Relaxed structures from a DFT study of the aqueous cleavage of the Si-N bond of SiH-NH at a corner of the cage Si4(NH)6, whose other corners bear H (a cluster model of silicon nitride) by F⁻; 3 further explicit waters

They can include metastable forms and fragments. Learned potentials proposed many of the starting structures.

The reactants' complex (1 F, 16 H, 6 N, 3 O and 4 Si atoms, charge -1, singlet), relaxed in B3LYP-D4 in a continuum of water:
30
pbc="F F F"
N -1.313 -0.637 0.179
Si -1.095 0.751 1.192
N 0.592 1.206 1.02
Si 1.111 1.525 -0.614
N 0.764 0.068 -1.524
Si -0.927 -0.41 -1.497
N -1.836 0.957 -2.086
Si -1.627 2.43 -1.158
N -1.99 2.082 0.516
N 0.073 2.803 -1.191
F 1.938 -3.094 1.5
O 2.433 -2.229 -0.93
O 2.206 -0.691 2.518
O -0.61 -3.327 1.36
H -1.029 -1.54 0.588
H -1.45 0.488 2.598
H 0.849 1.984 1.638
H 2.531 1.903 -0.718
H 1.143 0.132 -2.475
H -1.16 -1.624 -2.301
H -2.807 0.744 -2.331
H -2.479 3.51 -1.69
H -2.992 2.076 0.725
H 0.379 3.245 -2.062
H 1.851 -1.444 -1.046
H 2.242 -2.563 -0.014
H 2.1 -1.603 2.139
H 1.661 -0.107 1.946
H 0.386 -3.256 1.451
H -0.943 -3.378 2.268

The products' complex (1 F, 16 H, 6 N, 3 O and 4 Si atoms, charge -1, singlet), relaxed in B3LYP-D4 in a continuum of water:
30
pbc="F F F"
N 1.369 1.192 -0.948
Si -0.083 2.016 -0.422
N 0.182 2.542 1.207
Si 0.903 1.548 2.427
N 1.437 0.116 1.617
Si 1.541 -0.304 -0.065
N 0.304 -1.361 -0.611
Si -1.324 -0.932 -1.07
N -1.273 0.798 -0.535
N -0.068 1.062 3.763
F -1.52 -2.769 -1.6
O 0.731 0.645 -3.678
O -1.606 -0.593 -2.721
O -1.128 -4.568 0.302
H 2.199 1.789 -0.925
H -0.329 3.239 -1.226
H -0.022 3.511 1.453
H 1.991 2.326 3.078
H 1.583 -0.665 2.259
H 2.846 -0.952 -0.337
H 0.596 -2.304 -0.858
H -2.517 -1.244 -0.237
H -2.142 1.052 -0.066
H -0.18 1.704 4.547
H 1.071 0.847 -2.77
H -0.126 0.208 -3.479
H -1.72 -1.413 -3.224
H -0.932 0.545 3.605
H -0.51 -4.145 0.916
H -1.274 -3.89 -0.404

An intermediate (1 F, 16 H, 6 N, 3 O and 4 Si atoms, charge -1, singlet), relaxed in B3LYP-D4 in a continuum of water:
30
pbc="F F F"
N -0.495 -2.627 0.584
Si 0.893 -1.93 -0.204
N 1.712 -0.921 0.96
Si 0.723 0.386 1.537
N -0.736 -0.311 2.22
Si -1.611 -1.411 1.142
N -2.103 -0.473 -0.218
Si -0.888 0.56 -1.002
N 0.27 -0.867 -1.414
N 0.235 1.328 0.159
F -2.019 1.996 -0.761
O 2.601 2.151 -1.173
O 2.356 0.015 -2.966
O -2.508 2.039 2.012
H -0.291 -3.354 1.274
H 1.805 -2.972 -0.726
H 2.664 -0.65 0.699
H 1.427 1.218 2.534
H -0.603 -0.687 3.164
H -2.743 -2.009 1.878
H -2.969 0.033 -0.026
H -0.967 0.931 -2.439
H -0.205 -1.401 -2.149
H -0.136 2.237 0.443
H 2.645 1.473 -1.882
H 1.779 1.887 -0.683
H 1.577 -0.296 -2.399
H 1.962 0.269 -3.814
H -1.942 1.257 2.211
H -2.431 2.128 1.04

An intermediate (1 F, 16 H, 6 N, 3 O and 4 Si atoms, charge -1, singlet), relaxed in B3LYP-D4 in a continuum of water:
30
pbc="F F F"
N -2.476 1.375 -0.19
Si -1.273 1.042 1.027
N -1.153 -0.688 1.1
Si -0.843 -1.443 -0.416
N -2.036 -0.972 -1.569
Si -2.161 0.753 -1.79
N -0.635 1.379 -2.321
Si 0.724 1.482 -1.219
N 0.238 1.7 0.462
N 0.657 -0.655 -0.974
F 1.024 3.15 -1.496
O 0.827 -2.387 2.766
O 2.522 -1.61 0.984
O 2.474 0.787 2.062
H -3.428 1.173 0.13
H -1.628 1.627 2.335
H -0.588 -1.092 1.859
H -0.695 -2.907 -0.317
H -2.069 -1.545 -2.415
H -3.23 1.101 -2.746
H -0.728 2.237 -2.867
H 2.111 1.157 -1.607
H 0.324 2.69 0.706
H 0.929 -0.974 -1.91
H 0.492 -3.254 2.498
H 1.528 -2.14 2.058
H 3.373 -2.068 0.954
H 1.448 -0.915 -0.343
H 2.573 -0.142 1.676
H 1.701 1.138 1.566

A reactant or product on its own (10 H, 6 N and 4 Si atoms, singlet), relaxed in B3LYP-D4 in a continuum of water:
20
pbc="F F F"
N -1.149 0.694 -1.468
Si -0.894 1.54 0.036
N 0.832 1.786 0.14
Si 1.798 0.337 0.097
N 1.377 -0.472 -1.389
Si -0.312 -0.833 -1.589
N -0.745 -1.819 -0.207
Si -0.462 -1.066 1.336
N -1.338 0.453 1.327
N 1.249 -0.708 1.377
H -2.123 0.651 -1.78
H -1.643 2.809 0.095
H 1.18 2.532 -0.469
H 3.242 0.625 0.19
H 1.977 -1.271 -1.61
H -0.625 -1.531 -2.85
H -1.667 -2.259 -0.274
H -0.871 -1.897 2.484
H -1.422 0.899 2.244
H 1.595 -0.468 2.31

A reactant or product on its own (1 F, 11 H, 6 N and 4 Si atoms, singlet), relaxed in B3LYP-D4 in a continuum of water:
22
pbc="F F F"
N -2.279 2.302 0.666
Si -0.785 2.041 -0.131
N 0.477 1.43 0.891
Si 1.663 0.211 0.616
N 1.27 -1.323 1.342
Si 0.251 -2.501 0.639
F 1.133 -3.853 0.349
N -0.408 -1.909 -0.823
Si 0.054 -0.479 -1.711
N -0.954 0.882 -1.401
N 1.612 -0.047 -1.094
H -2.745 1.556 1.181
H -2.488 3.213 1.071
H -0.438 3.389 -0.654
H 0.428 1.78 1.85
H 2.988 0.617 1.126
H 1.602 -1.509 2.289
H -0.791 -3.011 1.55
H -1.25 -2.394 -1.141
H 0.048 -0.786 -3.155
H -1.771 1 -2
H 2.385 -0.609 -1.458
